Relaxed crystal structures

Rb3Li2I5 (Imm2), relaxed in r2SCAN+rVV10:
{"group": "Imm2", "cell": {"a": 4.487, "b": 26.998, "c": 6.175}, "sites": [["Rb", "2a", 0, 0, 0], ["Rb", "4d", 0, 0.1145, 0.4997], ["Li", "4d", 0, 0.2841, 0.4849], ["I", "2b", 0, 0.5, 0.0002], ["I", "4d", 0, 0.2774, 0.0043], ["I", "4d", 0, 0.3871, 0.501]]}

LiAuI4 (P-1), relaxed in r2SCAN+rVV10:
{"group": "P-1", "cell": {"a": 4.353, "b": 7.111, "c": 6.74, "alpha": 94.56, "beta": 97.35, "gamma": 84.3}, "sites": [["Au", "1a", 0, 0, 0], ["Li", "1e", 0.5, 0.5, 0], ["I", "2i", 0.0442, 0.319, 0.234], ["I", "2i", 0.4097, 0.8215, 0.2634]]}

Li2PdI6 (P-31m), relaxed in r2SCAN+rVV10:
{"group": "P-31m", "cell": {"a": 6.88, "c": 6.697}, "sites": [["Pd", "1a", 0, 0, 0], ["Li", "2d", "1/3", "2/3", 0.5], ["I", "6k", 0.3261, 0, 0.2307]]}

Li2PdI6 (P-31m), relaxed in r2SCAN+rVV10:
{"group": "P-31m", "cell": {"a": 7.014, "c": 6.829}, "sites": [["Pd", "1a", 0, 0, 0], ["Li", "2c", "1/3", "2/3", 0], ["I", "6k", 0.3119, 0, 0.2336]]}

LiAgPdI6 (P312), relaxed in r2SCAN+rVV10:
{"group": "P312", "cell": {"a": 7.094, "c": 6.819}, "sites": [["Pd", "1a", 0, 0, 0], ["Ag", "1c", "1/3", "2/3", 0], ["Li", "1e", "2/3", "1/3", 0], ["I", "6l", 0.3132, 0.0101, 0.2358]]}

LiAgPdI6 (R3), relaxed in r2SCAN+rVV10:
{"group": "R3", "cell": {"a": 7.162, "c": 19.178}, "sites": [["Pd", "3a", 0, 0, 0], ["Ag", "3a", 0, 0, 0.3195], ["Li", "3a", 0, 0, 0.6737], ["I", "9b", 0.3003, -0.0116, 0.0829], ["I", "9b", 0.9744, 0.6812, 0.9168]]}

LiCuPdI6 (R3), relaxed in r2SCAN+rVV10:
{"group": "R3", "cell": {"a": 7.007, "c": 19.651}, "sites": [["Pd", "3a", 0, 0, 0], ["Cu", "3a", 0, 0, 0.2788], ["Li", "3a", 0, 0, 0.6769], ["I", "9b", 0.3037, -0.0182, 0.0794], ["I", "9b", 0.9877, 0.6805, 0.9172]]}

LiAgPdI6 (R-3), relaxed in r2SCAN+rVV10:
{"group": "R-3", "cell": {"a": 7.16, "c": 38.396}, "sites": [["Pd", "3a", 0, 0, 0], ["Pd", "3b", 0, 0, 0.5], ["Ag", "6c", 0, 0, 0.3466], ["Li", "6c", 0, 0, 0.1649], ["I", "18f", 0.7121, 0.0317, 0.0417], ["I", "18f", 0.6981, 0.0124, 0.541]]}

Li2SnTeI2 (I4/mmm), relaxed in r2SCAN+rVV10:
{"group": "I4/mmm", "cell": {"a": 4.395, "c": 54.364}, "sites": [["Sn", "2a", 0, 0, 0], ["Te", "4e", 0, 0, 0.059], ["Li", "4e", 0, 0, 0.1151], ["I", "4e", 0, 0, 0.1696], ["Li", "4e", 0, 0, 0.223], ["I", "4e", 0, 0, 0.2766], ["Li", "4e", 0, 0, 0.3296], ["I", "4e", 0, 0, 0.383], ["Sn", "4e", 0, 0, 0.4437], ["Te", "2b", 0, 0, 0.5]]}

Li7Sn3Te3I7 (P4/mmm), relaxed in r2SCAN+rVV10:
{"group": "P4/mmm", "cell": {"a": 4.387, "c": 30.106}, "sites": [["Sn", "1a", 0, 0, 0], ["Te", "2g", 0, 0, 0.1065], ["Li", "2g", 0, 0, 0.2077], ["I", "2g", 0, 0, 0.3064], ["Li", "2g", 0, 0, 0.403], ["I", "1b", 0, 0, 0.5], ["Te", "1c", 0.5, 0.5, 0], ["Sn", "2h", 0.5, 0.5, 0.1016], ["I", "2h", 0.5, 0.5, 0.2111], ["Li", "2h", 0.5, 0.5, 0.3077], ["I", "2h", 0.5, 0.5, 0.4035], ["Li", "1d", 0.5, 0.5, 0.5]]}

Li4SnTeI4 (P4/nmm), no spin, relaxed in r2SCAN+rVV10:
{"group": "P4/nmm", "origin": 2, "cell": {"a": 4.35, "c": 29.993}, "sites": [["Sn", "2c", 0.25, 0.25, 0.0453], ["I", "2c", 0.25, 0.25, 0.1591], ["Li", "2c", 0.25, 0.25, 0.2564], ["I", "2c", 0.25, 0.25, 0.3538], ["Li", "2c", 0.25, 0.25, 0.4513], ["I", "2c", 0.25, 0.25, 0.5488], ["Li", "2c", 0.25, 0.25, 0.6463], ["I", "2c", 0.25, 0.25, 0.7438], ["Li", "2c", 0.25, 0.25, 0.8412], ["Te", "2c", 0.25, 0.25, 0.9446]]}
